Relaxed point defects in Ru8Te13S3 (R3)

Each is one defect in a periodic cell, named by the atoms that it adds and removes. Nearby atoms may have rearranged, and its site needn't be the most stable one. Unless it was free, the lattice is the bulk crystal's, which may come from another functional.

One Ru vacancy (Ru31S12Te52, charge +2, atomic moments summing to 1.7 μB), relaxed in r2SCAN+rVV10:
95
Lattice="-8.9234 -5.152 7.2181 0 10.3039 7.2181 -8.9234 5.152 -7.2181" pbc="T T T"
Ru -8.921 5.152 -7.176
Ru -8.879 2.61 -3.626
Ru -11.144 6.38 -3.626
Ru -6.745 6.458 -3.621
Te -8.924 5.149 -3.125
Te -11.17 2.632 -2.309
Te -5.617 4.464 -2.304
Te -9.985 8.356 -2.306
Te -12.291 5.802 -1.35
Te -7.794 1.905 -1.349
Te -6.676 7.745 -1.344
Te -8.915 5.159 -0.287
Ru -4.445 7.724 0.025
Ru -13.349 -0.042 0.073
Ru -4.41 -0.024 0.079
Ru -15.653 3.83 0.088
Ru -6.739 3.803 0.132
Ru -2.21 3.909 0.079
Ru -8.851 7.725 0.13
Ru -11.206 11.583 0.074
Ru -6.694 11.648 0.074
Ru -11.182 3.946 0.186
Te -8.935 10.337 0.448
Te -13.401 2.539 0.457
Te -4.431 2.571 0.452
Te -6.663 -0.157 1.372
Te -15.604 -0.1 1.403
Te -9.96 1.95 1.417
Te -1.036 1.99 1.402
Te -5.645 5.829 1.414
Te -14.664 5.859 1.365
Te -11.148 7.69 1.398
Te -5.46 9.759 1.376
Te -10.131 13.563 1.402
S -7.64 2.918 2.115
S -11.59 5.146 2.058
S -7.629 7.376 2.114
S -12.247 -0.684 2.218
S -3.312 -0.645 2.229
S -16.749 3.191 2.237
S -2.213 5.177 2.222
S -12.31 10.948 2.217
S -6.71 12.901 2.231
Te -13.39 2.526 3.183
Te -4.432 2.583 3.175
Te -8.943 10.327 3.173
Ru -6.718 1.306 3.535
Ru -13.307 5.146 3.518
Ru -6.7 8.981 3.535
Ru -11.161 1.193 3.588
Ru -4.384 5.183 3.581
Ru -11.229 9.078 3.572
Te -13.403 7.735 4.047
Te -8.91 -0.027 4.058
Te -4.45 7.742 4.051
Te -11.149 -2.521 4.904
Te -5.618 -0.695 4.922
Te -9.981 3.142 4.892
Te -15.634 5.218 4.917
Te -6.671 5.247 4.876
Te -10.134 7.068 4.875
Te -1.169 7.062 4.903
Te -14.454 10.913 4.904
Te -5.509 10.93 4.923
Te -6.693 2.626 5.835
Te -7.854 8.345 5.841
Te -7.795 -3.241 5.863
Te -12.279 0.621 5.885
Te -12.243 4.473 5.869
Te -3.331 4.511 5.872
Te -16.757 8.372 5.864
Te -11.159 10.316 5.88
Te -2.217 10.321 5.866
Te -8.913 -0.006 6.863
Te -13.391 7.723 6.856
Te -4.466 7.735 6.856
Ru -4.473 2.599 7.239
Ru -8.935 10.282 7.241
Ru -8.883 2.535 7.282
Ru -11.21 6.421 7.269
Ru -6.681 6.487 7.272
Te -8.924 5.15 7.619
Te -11.121 2.484 8.601
Te -5.523 4.584 8.593
Te -10.13 8.379 8.599
S -6.7 7.735 9.45
S -7.799 1.933 9.456
S -12.278 5.777 9.45
Te -8.926 5.151 10.351
Ru -8.922 0.004 10.692
Ru -13.38 7.722 10.694
Ru -4.465 7.723 10.695
Ru -6.709 3.809 10.776
Ru -11.193 3.901 10.777
Ru -8.871 7.738 10.78

One Ru vacancy (Ru31S12Te52, charge +4), relaxed in r2SCAN+rVV10:
95
Lattice="-8.9234 -5.152 7.2181 0 10.3039 7.2181 -8.9234 5.152 -7.2181" pbc="T T T"
Ru -8.923 5.153 -7.173
Ru -8.881 2.613 -3.623
Ru -11.14 6.383 -3.622
Ru -6.747 6.453 -3.619
Te -8.924 5.149 -3.134
Te -11.177 2.63 -2.316
Te -5.613 4.459 -2.313
Te -9.981 8.361 -2.313
Te -7.799 1.903 -1.355
Te -12.299 5.8 -1.355
Te -6.674 7.744 -1.35
Te -8.925 5.151 -0.3
Ru -4.439 7.722 0.024
Ru -13.352 -0.045 0.076
Ru -4.414 -0.021 0.086
Ru -15.655 3.832 0.085
Ru -2.21 3.913 0.077
Ru -11.209 11.583 0.076
Ru -6.7 11.644 0.085
Ru -6.742 3.791 0.172
Ru -11.194 3.939 0.175
Ru -8.836 7.722 0.177
Te -13.413 2.535 0.455
Te -4.417 2.57 0.456
Te -8.944 10.344 0.455
Te -6.663 -0.183 1.368
Te -15.606 -0.105 1.403
Te -9.996 1.94 1.405
Te -1.03 1.994 1.402
Te -5.611 5.823 1.408
Te -14.674 5.86 1.368
Te -11.166 7.689 1.402
Te -5.436 9.777 1.368
Te -10.134 13.566 1.404
S -7.574 2.819 2.043
S -11.631 5.142 2.035
S -7.581 7.486 2.047
S -12.25 -0.691 2.218
S -3.311 -0.644 2.231
S -16.747 3.191 2.234
S -2.199 5.183 2.219
S -12.317 10.95 2.217
S -6.713 12.902 2.234
Te -13.392 2.522 3.181
Te -4.415 2.596 3.181
Te -8.964 10.334 3.181
Ru -6.723 1.351 3.523
Ru -13.314 5.14 3.523
Ru -6.731 8.961 3.522
Ru -11.163 1.19 3.583
Ru -4.375 5.192 3.582
Ru -11.236 9.07 3.579
Te -8.912 -0.029 4.057
Te -13.414 7.729 4.057
Te -4.445 7.752 4.055
Te -11.143 -2.52 4.904
Te -5.624 -0.7 4.921
Te -9.987 3.128 4.896
Te -15.643 5.22 4.923
Te -6.644 5.246 4.887
Te -10.143 7.086 4.891
Te -1.168 7.065 4.903
Te -14.458 10.909 4.906
Te -5.502 10.937 4.926
Te -7.795 -3.244 5.864
Te -12.281 0.62 5.883
Te -6.683 2.617 5.861
Te -12.239 4.47 5.865
Te -3.325 4.51 5.878
Te -16.758 8.371 5.867
Te -7.853 8.362 5.861
Te -11.169 10.318 5.882
Te -2.216 10.322 5.868
Te -8.914 -0.009 6.862
Te -13.395 7.722 6.861
Te -4.461 7.738 6.859
Ru -4.47 2.598 7.24
Ru -8.94 10.284 7.242
Ru -8.879 2.533 7.271
Ru -11.212 6.418 7.268
Ru -6.678 6.493 7.264
Te -8.923 5.149 7.618
Te -11.115 2.487 8.602
Te -5.523 4.585 8.602
Te -10.135 8.378 8.604
S -7.802 1.932 9.461
S -12.268 5.782 9.464
S -6.699 7.728 9.463
Te -8.924 5.151 10.352
Ru -8.919 0.006 10.691
Ru -13.377 7.717 10.695
Ru -4.475 7.723 10.693
Ru -6.714 3.804 10.776
Ru -11.194 3.909 10.776
Ru -8.864 7.736 10.777

One Ru vacancy (Ru31S12Te52, charge -2), relaxed in r2SCAN+rVV10:
95
Lattice="-8.9234 -5.152 7.2181 0 10.3039 7.2181 -8.9234 5.152 -7.2181" pbc="T T T"
Ru -8.924 5.15 -7.183
Te -8.924 5.15 -3.133
Te -11.152 2.633 -2.302
Te -5.628 4.483 -2.302
Te -9.992 8.338 -2.3
Te -7.795 1.909 -1.348
Te -12.296 5.792 -1.344
Te -6.68 7.749 -1.346
Te -8.925 5.153 -0.3
Ru -8.925 -0.016 0.026
Ru -13.398 7.736 0.025
Ru -4.449 7.733 0.025
Ru -13.347 -0.032 0.072
Ru -4.413 -0.027 0.076
Ru -15.665 3.831 0.077
Ru -6.738 3.812 0.068
Ru -11.178 3.925 0.07
Ru -2.224 3.91 0.073
Ru -8.858 7.718 0.067
Ru -11.2 11.574 0.07
Ru -6.695 11.646 0.075
Te -13.385 2.567 0.44
Te -4.458 2.577 0.441
Te -8.929 10.307 0.439
Te -15.599 -0.087 1.394
Te -6.671 -0.123 1.375
Te -9.938 2.008 1.415
Te -1.048 1.99 1.396
Te -14.618 5.835 1.377
Te -5.695 5.842 1.415
Te -11.137 7.604 1.415
Te -5.482 9.739 1.376
Te -10.125 13.552 1.397
S -12.247 -0.653 2.221
S -3.32 -0.653 2.231
S -7.729 3.041 2.191
S -16.753 3.195 2.232
S -11.344 5.163 2.192
S -2.234 5.17 2.224
S -7.696 7.244 2.187
S -12.288 10.93 2.221
S -6.699 12.902 2.234
Te -13.386 2.571 3.167
Te -4.46 2.573 3.169
Te -8.925 10.307 3.166
Ru -6.721 1.271 3.541
Ru -13.379 5.179 3.538
Ru -6.668 8.998 3.541
Ru -11.17 1.21 3.586
Ru -2.237 1.229 3.576
Ru -15.662 1.322 3.573
Ru -4.395 5.172 3.587
Ru -11.212 9.067 3.585
Ru -8.872 12.901 3.574
Te -8.922 -0.009 4.047
Te -13.389 7.728 4.045
Te -4.458 7.73 4.046
Te -11.157 -2.512 4.903
Te -5.623 -0.687 4.916
Te -9.956 3.159 4.896
Te -15.627 5.213 4.914
Te -6.689 5.251 4.892
Te -10.127 7.04 4.89
Te -1.169 7.052 4.901
Te -14.446 10.915 4.904
Te -5.52 10.925 4.918
Te -6.702 2.625 5.829
Te -12.219 4.488 5.826
Te -7.851 8.336 5.83
Te -7.795 -3.237 5.864
Te -12.285 0.639 5.875
Te -3.337 4.496 5.872
Te -16.752 8.366 5.866
Te -11.149 10.314 5.875
Te -2.225 10.32 5.866
Te -8.921 -0.001 6.86
Te -13.385 7.723 6.858
Te -4.466 7.728 6.858
Ru -8.899 2.534 7.302
Ru -11.2 6.436 7.299
Ru -6.672 6.478 7.299
Te -8.924 5.149 7.628
Te -11.135 2.488 8.599
Te -5.51 4.57 8.598
Te -10.127 8.397 8.6
S -7.784 1.929 9.444
S -12.285 5.774 9.448
S -6.702 7.744 9.449
Te -8.923 5.15 10.359
Ru -8.931 -0.006 10.694
Ru -13.387 7.733 10.695
Ru -4.457 7.721 10.694
Ru -6.698 3.812 10.786
Ru -11.195 3.892 10.786
Ru -8.88 7.744 10.786

One Ru vacancy (Ru31S12Te52, charge +3, atomic moments summing to 0.9 μB), loosely relaxed in r2SCAN+rVV10:
95
Lattice="-8.9234 -5.152 7.2181 0 10.3039 7.2181 -8.9234 5.152 -7.2181" pbc="T T T"
Ru -8.925 5.153 -7.169
Ru -8.875 2.613 -3.624
Ru -11.144 6.377 -3.623
Ru -6.748 6.458 -3.618
Te -8.923 5.149 -3.133
Te -11.172 2.631 -2.321
Te -5.617 4.461 -2.318
Te -9.982 8.357 -2.315
Te -7.797 1.905 -1.352
Te -12.295 5.8 -1.353
Te -6.678 7.749 -1.347
Te -8.924 5.16 -0.298
Ru -13.392 7.745 0.025
Ru -4.447 7.726 0.027
Ru -13.355 -0.042 0.071
Ru -4.423 -0.025 0.084
Ru -15.657 3.84 0.08
Ru -2.214 3.908 0.073
Ru -8.852 7.724 0.132
Ru -11.202 11.587 0.072
Ru -6.69 11.643 0.073
Ru -6.743 3.8 0.174
Ru -11.186 3.934 0.174
Te -8.933 10.34 0.446
Te -13.416 2.539 0.451
Te -4.421 2.567 0.454
Te -6.665 -0.181 1.372
Te -15.606 -0.103 1.406
Te -9.993 1.934 1.404
Te -1.033 1.993 1.406
Te -5.633 5.842 1.42
Te -14.67 5.859 1.375
Te -11.148 7.69 1.401
Te -5.451 9.769 1.383
Te -10.132 13.564 1.408
S -11.611 5.147 2.046
S -7.588 2.834 2.059
S -7.618 7.409 2.098
S -12.249 -0.686 2.211
S -3.314 -0.645 2.229
S -16.748 3.195 2.231
S -2.206 5.18 2.214
S -12.308 10.946 2.211
S -6.708 12.901 2.227
Te -13.398 2.527 3.178
Te -4.415 2.595 3.178
Te -8.945 10.332 3.173
Ru -6.72 1.346 3.53
Ru -13.315 5.144 3.528
Ru -6.702 8.987 3.542
Ru -11.169 1.189 3.581
Ru -4.373 5.191 3.584
Ru -11.228 9.08 3.572
Te -13.403 7.734 4.048
Te -8.913 -0.026 4.054
Te -4.446 7.753 4.055
Te -11.142 -2.52 4.896
Te -5.618 -0.705 4.916
Te -9.999 3.125 4.895
Te -15.646 5.223 4.915
Te -6.641 5.247 4.89
Te -10.143 7.084 4.885
Te -1.169 7.067 4.896
Te -14.458 10.907 4.899
Te -5.503 10.943 4.922
Te -7.854 8.344 5.848
Te -7.792 -3.247 5.871
Te -12.287 0.619 5.888
Te -6.685 2.622 5.869
Te -12.24 4.477 5.877
Te -3.322 4.512 5.879
Te -16.762 8.37 5.874
Te -11.164 10.318 5.88
Te -2.22 10.324 5.875
Te -8.919 -0.01 6.858
Te -13.392 7.725 6.854
Te -4.461 7.733 6.857
Ru -8.939 10.281 7.242
Ru -8.89 2.533 7.268
Ru -11.205 6.427 7.268
Ru -6.676 6.484 7.276
Te -8.924 5.149 7.624
Te -11.124 2.492 8.611
Te -5.521 4.58 8.608
Te -10.126 8.378 8.609
S -7.804 1.932 9.453
S -12.273 5.786 9.451
S -6.695 7.725 9.456
Te -8.923 5.152 10.358
Ru -8.924 0.006 10.683
Ru -13.376 7.725 10.689
Ru -4.468 7.719 10.688
Ru -6.715 3.797 10.783
Ru -11.196 3.914 10.783
Ru -8.855 7.738 10.784

One Ru vacancy (Ru31S12Te52, charge +1, atomic moments summing to 0.9 μB), loosely relaxed in r2SCAN+rVV10:
95
Lattice="-8.9234 -5.152 7.2181 0 10.3039 7.2181 -8.9234 5.152 -7.2181" pbc="T T T"
Ru -8.924 5.151 -7.18
Ru -8.876 2.607 -3.632
Ru -11.15 6.381 -3.63
Ru -6.742 6.461 -3.631
Te -8.923 5.15 -3.136
Te -11.167 2.63 -2.316
Te -5.619 4.469 -2.31
Te -9.986 8.353 -2.308
Te -7.797 1.909 -1.349
Te -12.299 5.795 -1.348
Te -6.679 7.747 -1.349
Te -8.925 5.152 -0.305
Ru -8.932 -0.015 0.03
Ru -4.446 7.728 0.026
Ru -13.35 -0.039 0.073
Ru -4.414 -0.024 0.078
Ru -15.659 3.831 0.079
Ru -6.738 3.811 0.125
Ru -11.18 3.928 0.129
Ru -2.219 3.912 0.078
Ru -8.858 7.716 0.117
Ru -11.205 11.577 0.076
Ru -6.696 11.644 0.078
Te -13.402 2.548 0.45
Te -4.436 2.571 0.452
Te -8.936 10.327 0.451
Te -6.664 -0.151 1.376
Te -15.605 -0.098 1.398
Te -9.97 1.972 1.415
Te -1.037 1.991 1.4
Te -14.649 5.846 1.378
Te -5.646 5.836 1.415
Te -11.153 7.656 1.406
Te -5.459 9.759 1.377
Te -10.13 13.56 1.4
S -7.641 2.918 2.111
S -11.508 5.148 2.1
S -7.624 7.363 2.115
S -12.25 -0.671 2.22
S -3.315 -0.649 2.229
S -16.751 3.194 2.233
S -2.217 5.175 2.224
S -12.301 10.936 2.221
S -6.704 12.903 2.233
Te -13.394 2.547 3.176
Te -4.436 2.581 3.177
Te -8.938 10.325 3.177
Ru -6.72 1.306 3.543
Ru -13.35 5.161 3.535
Ru -6.69 8.985 3.547
Ru -11.17 1.201 3.582
Ru -4.386 5.181 3.584
Ru -11.22 9.072 3.579
Te -13.401 7.732 4.049
Te -8.918 -0.02 4.054
Te -4.447 7.744 4.054
Te -11.147 -2.514 4.902
Te -5.622 -0.698 4.917
Te -9.969 3.144 4.89
Te -15.639 5.219 4.918
Te -6.662 5.25 4.883
Te -10.137 7.063 4.884
Te -1.17 7.06 4.902
Te -14.453 10.909 4.902
Te -5.512 10.934 4.921
Te -6.698 2.624 5.849
Te -12.22 4.478 5.849
Te -7.857 8.349 5.85
Te -7.794 -3.242 5.865
Te -12.283 0.629 5.88
Te -3.331 4.501 5.878
Te -16.756 8.367 5.868
Te -11.159 10.318 5.88
Te -2.221 10.323 5.868
Te -8.918 -0.008 6.861
Te -13.39 7.722 6.858
Te -4.463 7.733 6.859
Ru -4.475 2.588 7.245
Ru -8.9 2.532 7.282
Ru -11.201 6.433 7.281
Ru -6.676 6.482 7.275
Te -8.924 5.147 7.623
Te -11.127 2.487 8.605
Te -5.519 4.576 8.602
Te -10.131 8.39 8.607
S -7.796 1.93 9.444
S -12.275 5.781 9.447
S -6.701 7.734 9.444
Te -8.922 5.152 10.356
Ru -8.926 0.003 10.689
Ru -13.378 7.725 10.693
Ru -4.467 7.718 10.69
Ru -6.709 3.805 10.782
Ru -11.193 3.904 10.783
Ru -8.869 7.741 10.783

One Ru vacancy (Ru31S12Te52, charge +5, atomic moments summing to 0.9 μB), relaxed in r2SCAN+rVV10:
95
Lattice="-8.9234 -5.152 7.2181 0 10.3039 7.2181 -8.9234 5.152 -7.2181" pbc="T T T"
Ru -8.923 5.15 -7.168
Ru -8.885 2.612 -3.619
Ru -11.14 6.384 -3.619
Ru -6.75 6.453 -3.616
Te -8.926 5.148 -3.129
Te -11.183 2.633 -2.314
Te -5.616 4.457 -2.313
Te -9.977 8.361 -2.314
Te -7.803 1.903 -1.355
Te -12.298 5.801 -1.352
Te -6.67 7.745 -1.352
Te -8.926 5.149 -0.292
Ru -13.354 -0.043 0.077
Ru -4.414 -0.022 0.082
Ru -15.656 3.832 0.084
Ru -2.208 3.911 0.08
Ru -11.214 11.582 0.073
Ru -6.701 11.646 0.089
Ru -6.745 3.788 0.179
Ru -11.192 3.944 0.184
Ru -8.835 7.721 0.177
Te -13.411 2.537 0.452
Te -4.419 2.569 0.451
Te -8.945 10.345 0.451
Te -6.661 -0.177 1.366
Te -15.606 -0.104 1.407
Te -9.991 1.943 1.402
Te -1.029 1.99 1.406
Te -5.617 5.827 1.397
Te -14.671 5.855 1.37
Te -11.162 7.686 1.404
Te -5.44 9.776 1.366
Te -10.136 13.565 1.406
S -11.611 5.139 2.048
S -7.595 7.486 2.043
S -7.576 2.837 2.054
S -12.253 -0.693 2.22
S -3.31 -0.639 2.23
S -16.746 3.19 2.235
S -2.195 5.184 2.219
S -12.32 10.95 2.214
S -6.717 12.902 2.235
Te -13.395 2.521 3.176
Te -4.412 2.594 3.174
Te -8.969 10.334 3.177
Ru -6.727 1.358 3.52
Ru -13.302 5.14 3.52
Ru -6.743 8.943 3.518
Ru -11.159 1.194 3.578
Ru -4.384 5.195 3.569
Ru -11.242 9.076 3.576
Te -8.91 -0.032 4.053
Te -13.415 7.729 4.055
Te -4.445 7.756 4.054
Te -11.143 -2.523 4.905
Te -5.621 -0.701 4.918
Te -9.99 3.109 4.915
Te -15.639 5.221 4.923
Te -6.618 5.235 4.914
Te -10.139 7.086 4.879
Te -1.166 7.066 4.905
Te -14.458 10.912 4.906
Te -5.505 10.937 4.92
Te -7.797 -3.247 5.867
Te -12.283 0.616 5.881
Te -6.675 2.603 5.858
Te -12.242 4.477 5.865
Te -3.321 4.506 5.877
Te -16.758 8.374 5.868
Te -7.858 8.369 5.858
Te -11.169 10.321 5.881
Te -2.212 10.319 5.871
Te -8.914 -0.012 6.862
Te -13.396 7.724 6.86
Te -4.46 7.74 6.859
Ru -13.355 2.569 7.244
Ru -4.472 2.601 7.245
Ru -8.941 10.284 7.243
Ru -8.868 2.538 7.263
Ru -11.214 6.417 7.265
Ru -6.684 6.492 7.254
Te -8.927 5.158 7.627
Te -11.112 2.491 8.602
Te -5.525 4.587 8.604
Te -10.136 8.377 8.602
S -7.801 1.927 9.469
S -12.27 5.782 9.46
S -6.698 7.73 9.459
Te -8.923 5.151 10.356
Ru -8.92 0.007 10.688
Ru -13.377 7.719 10.69
Ru -4.477 7.724 10.683
Ru -6.715 3.805 10.777
Ru -11.194 3.912 10.774
Ru -8.868 7.734 10.777

One Ru vacancy (Ru31S12Te52, charge -1, atomic moments summing to 0.9 μB), loosely relaxed in r2SCAN+rVV10:
95
Lattice="-8.9234 -5.152 7.2181 0 10.3039 7.2181 -8.9234 5.152 -7.2181" pbc="T T T"
Ru -8.924 5.149 -7.181
Ru -8.869 2.601 -3.638
Ru -11.157 6.377 -3.638
Ru -6.744 6.472 -3.64
Te -8.923 5.15 -3.139
Te -11.155 2.633 -2.313
Te -5.627 4.479 -2.314
Te -9.991 8.341 -2.31
Te -7.795 1.911 -1.345
Te -12.299 5.785 -1.345
Te -6.685 7.741 -1.342
Te -8.929 5.142 -0.31
Ru -4.448 7.729 0.025
Ru -13.354 -0.03 0.071
Ru -4.419 -0.028 0.077
Ru -15.665 3.838 0.074
Ru -6.732 3.818 0.084
Ru -11.179 3.912 0.062
Ru -2.221 3.907 0.07
Ru -8.865 7.708 0.098
Ru -11.199 11.575 0.068
Ru -6.693 11.637 0.077
Te -13.394 2.567 0.439
Te -4.449 2.573 0.442
Te -8.933 10.313 0.445
Te -15.603 -0.091 1.399
Te -6.673 -0.134 1.379
Te -9.954 1.994 1.406
Te -1.044 1.989 1.398
Te -14.626 5.839 1.38
Te -5.668 5.825 1.412
Te -11.158 7.605 1.417
Te -5.464 9.749 1.378
Te -10.125 13.554 1.401
S -7.654 7.318 2.136
S -12.248 -0.658 2.214
S -3.319 -0.653 2.229
S -7.71 3 2.164
S -16.754 3.195 2.227
S -11.371 5.162 2.177
S -2.222 5.172 2.216
S -12.291 10.932 2.216
S -6.699 12.9 2.233
Te -13.394 2.566 3.168
Te -4.449 2.573 3.169
Te -8.935 10.315 3.174
Ru -6.716 1.28 3.54
Ru -13.39 5.174 3.548
Ru -6.678 8.997 3.546
Ru -11.172 1.206 3.576
Ru -4.379 5.173 3.579
Ru -11.218 9.067 3.584
Te -8.92 -0.01 4.046
Te -13.399 7.728 4.051
Te -4.453 7.733 4.05
Te -11.15 -2.513 4.898
Te -5.623 -0.695 4.914
Te -9.974 3.138 4.901
Te -15.64 5.212 4.917
Te -6.66 5.261 4.9
Te -10.138 7.07 4.901
Te -1.168 7.056 4.897
Te -14.45 10.914 4.899
Te -5.512 10.937 4.92
Te -6.703 2.629 5.839
Te -12.225 4.492 5.833
Te -7.842 8.341 5.848
Te -7.793 -3.238 5.869
Te -12.285 0.632 5.874
Te -3.331 4.496 5.875
Te -16.754 8.362 5.872
Te -11.159 10.317 5.876
Te -2.225 10.322 5.874
Te -8.92 0 6.856
Te -13.39 7.725 6.86
Te -4.463 7.728 6.862
Ru -4.476 2.582 7.24
Ru -8.928 10.287 7.239
Ru -8.902 2.542 7.292
Ru -11.201 6.436 7.291
Ru -6.67 6.478 7.302
Te -8.924 5.153 7.635
Te -11.135 2.493 8.606
Te -5.512 4.567 8.606
Te -10.122 8.397 8.607
S -7.791 1.928 9.442
S -6.7 7.739 9.449
S -12.276 5.782 9.453
Te -8.924 5.152 10.368
Ru -8.932 -0.005 10.69
Ru -13.383 7.734 10.693
Ru -4.459 7.72 10.69
Ru -6.706 3.807 10.789
Ru -11.198 3.903 10.791
Ru -8.87 7.744 10.789

One Te vacancy (Ru32S12Te51, charge +2), relaxed in r2SCAN+rVV10:
95
Lattice="-8.9234 -5.152 7.2181 0 10.3039 7.2181 -8.9234 5.152 -7.2181" pbc="T T T"
Ru -8.922 5.15 -7.212
Te -8.922 5.152 -3.178
Te -11.145 2.642 -2.323
Te -5.637 4.482 -2.321
Te -9.985 8.331 -2.319
Te -7.789 1.927 -1.363
Te -12.28 5.779 -1.361
Te -6.698 7.742 -1.362
Te -8.922 5.15 -0.364
Ru -8.917 0.015 0.026
Ru -13.372 7.712 0.024
Ru -4.479 7.723 0.026
Ru -13.339 -0.028 0.072
Ru -4.411 -0.026 0.055
Ru -15.658 3.831 0.054
Ru -6.737 3.838 0.07
Ru -11.152 3.912 0.07
Ru -2.231 3.914 0.073
Ru -8.879 7.698 0.071
Ru -11.196 11.565 0.073
Ru -6.698 11.644 0.056
Te -13.383 2.572 0.433
Te -4.46 2.573 0.433
Te -8.923 10.303 0.434
Te -15.603 -0.088 1.376
Te -6.659 -0.07 1.377
Te -9.965 2.007 1.39
Te -1.042 1.985 1.375
Te -14.575 5.8 1.379
Te -5.678 5.818 1.391
Te -11.124 7.627 1.388
Te -5.533 9.721 1.379
Te -10.121 13.558 1.378
S -12.263 -0.629 2.217
S -3.309 -0.647 2.211
S -16.75 3.186 2.212
S -7.826 3.2 2.225
S -2.247 5.145 2.219
S -11.157 5.171 2.225
S -7.783 7.071 2.225
S -12.258 10.932 2.216
S -6.707 12.909 2.216
Te -13.385 2.584 3.165
Te -4.467 2.571 3.165
Te -8.917 10.299 3.163
Ru -8.872 -2.46 3.536
Ru -8.923 5.149 3.48
Ru -15.539 8.907 3.532
Ru -2.36 9.003 3.533
Ru -11.157 1.238 3.58
Ru -2.236 1.227 3.559
Ru -15.662 1.324 3.557
Ru -6.743 1.309 3.577
Ru -13.336 5.183 3.578
Ru -4.417 5.171 3.579
Ru -11.193 9.04 3.579
Ru -6.687 8.955 3.58
Ru -8.867 12.902 3.56
Te -8.932 0.017 4.049
Te -13.362 7.725 4.051
Te -4.472 7.708 4.051
Te -11.155 -2.494 4.886
Te -5.619 -0.682 4.902
Te -9.988 3.211 4.927
Te -15.625 5.208 4.902
Te -6.709 5.199 4.926
Te -10.071 7.043 4.926
Te -1.184 7.044 4.883
Te -14.43 10.906 4.883
Te -5.522 10.927 4.904
Te -7.804 -3.267 5.806
Te -16.769 8.391 5.806
Te -2.192 10.326 5.807
Te -12.302 0.632 5.866
Te -6.693 2.585 5.897
Te -12.258 4.501 5.896
Te -3.32 4.483 5.863
Te -7.818 8.361 5.896
Te -11.145 10.335 5.865
Te -8.926 0.001 6.872
Te -13.382 7.726 6.871
Te -4.463 7.72 6.87
Ru -8.88 2.599 7.405
Ru -11.154 6.389 7.407
Ru -6.737 6.458 7.396
Te -8.922 5.149 7.804
Te -11.194 2.447 8.611
Te -5.445 4.535 8.609
Te -10.131 8.472 8.614
S -7.766 1.888 9.476
S -12.321 5.778 9.477
S -6.678 7.777 9.477
Ru -8.926 -0.01 10.679
Ru -13.39 7.735 10.68
Ru -4.451 7.725 10.677

One Te vacancy (Ru32S12Te51, charge +4), relaxed in r2SCAN+rVV10:
95
Lattice="-8.9234 -5.152 7.2181 0 10.3039 7.2181 -8.9234 5.152 -7.2181" pbc="T T T"
Ru -8.913 5.165 -7.178
Te -8.944 5.163 -3.194
Te -11.129 2.593 -2.364
Te -5.635 4.495 -2.338
Te -10.007 8.328 -2.307
Te -12.31 5.776 -1.375
Te -7.788 1.918 -1.345
Te -6.678 7.743 -1.337
Te -8.939 5.156 -0.384
Ru -11.221 3.934 -0.014
Ru -13.401 7.631 -0.004
Ru -4.451 7.721 0.032
Ru -13.319 -0.03 0.079
Ru -8.924 0.008 0.067
Ru -4.408 -0.019 0.084
Ru -6.76 3.85 0.076
Ru -2.246 3.912 0.068
Ru -8.877 7.693 0.066
Ru -11.206 11.555 0.109
Ru -6.685 11.639 0.092
Ru -15.747 3.822 0.288
Te -13.413 2.565 0.425
Te -4.465 2.59 0.403
Te -8.918 10.294 0.441
Te -15.585 -0.087 1.366
Te -6.656 -0.073 1.36
Te -10.018 2.012 1.368
Te -1.075 1.999 1.385
Te -5.659 5.839 1.397
Te -11.13 7.624 1.39
Te -5.494 9.719 1.396
Te -10.105 13.55 1.373
Te -14.606 5.809 1.471
S -12.234 -0.659 2.23
S -3.306 -0.653 2.176
S -7.822 3.265 2.171
S -11.17 5.179 2.214
S -2.239 5.184 2.23
S -7.771 7.079 2.222
S -12.249 10.892 2.245
S -6.684 12.908 2.223
S -16.757 3.232 2.267
Te -4.502 2.653 3.123
Te -13.359 2.583 3.163
Te -8.906 10.297 3.16
Ru -6.852 1.561 3.407
Ru -15.677 1.367 3.532
Ru -8.892 5.138 3.453
Ru -11.149 1.225 3.566
Ru -2.364 1.168 3.565
Ru -13.313 5.172 3.591
Ru -4.409 5.193 3.589
Ru -6.689 8.963 3.583
Ru -11.199 9.054 3.56
Ru -8.848 12.912 3.551
Te -8.851 -0.012 4.07
Te -13.381 7.727 4.077
Te -4.455 7.743 4.073
Te -11.14 -2.51 4.898
Te -9.979 3.182 4.906
Te -15.605 5.204 4.917
Te -6.678 5.22 4.907
Te -10.085 7.044 4.906
Te -1.166 7.046 4.917
Te -14.418 10.897 4.888
Te -5.521 10.927 4.897
Te -7.742 -3.183 5.861
Te -12.289 0.641 5.862
Te -6.702 2.574 5.875
Te -12.237 4.489 5.88
Te -3.344 4.482 5.884
Te -16.749 8.358 5.877
Te -7.821 8.354 5.876
Te -11.135 10.293 5.87
Te -2.222 10.327 5.854
Te -8.948 -0.005 6.906
Te -13.376 7.72 6.881
Te -4.461 7.727 6.878
Ru -8.867 2.533 7.299
Ru -11.191 6.408 7.3
Ru -6.687 6.478 7.309
Te -8.923 5.143 7.664
Te -11.133 2.49 8.62
Te -5.514 4.533 8.604
Te -10.128 8.388 8.62
S -12.274 5.769 9.446
S -7.784 1.943 9.47
S -6.707 7.754 9.47
Te -8.917 5.153 10.387
Ru -4.341 7.543 10.548
Ru -8.915 -0.027 10.683
Ru -13.383 7.733 10.673
Ru -6.704 3.797 10.794
Ru -11.192 3.897 10.795
Ru -8.83 7.756 10.781
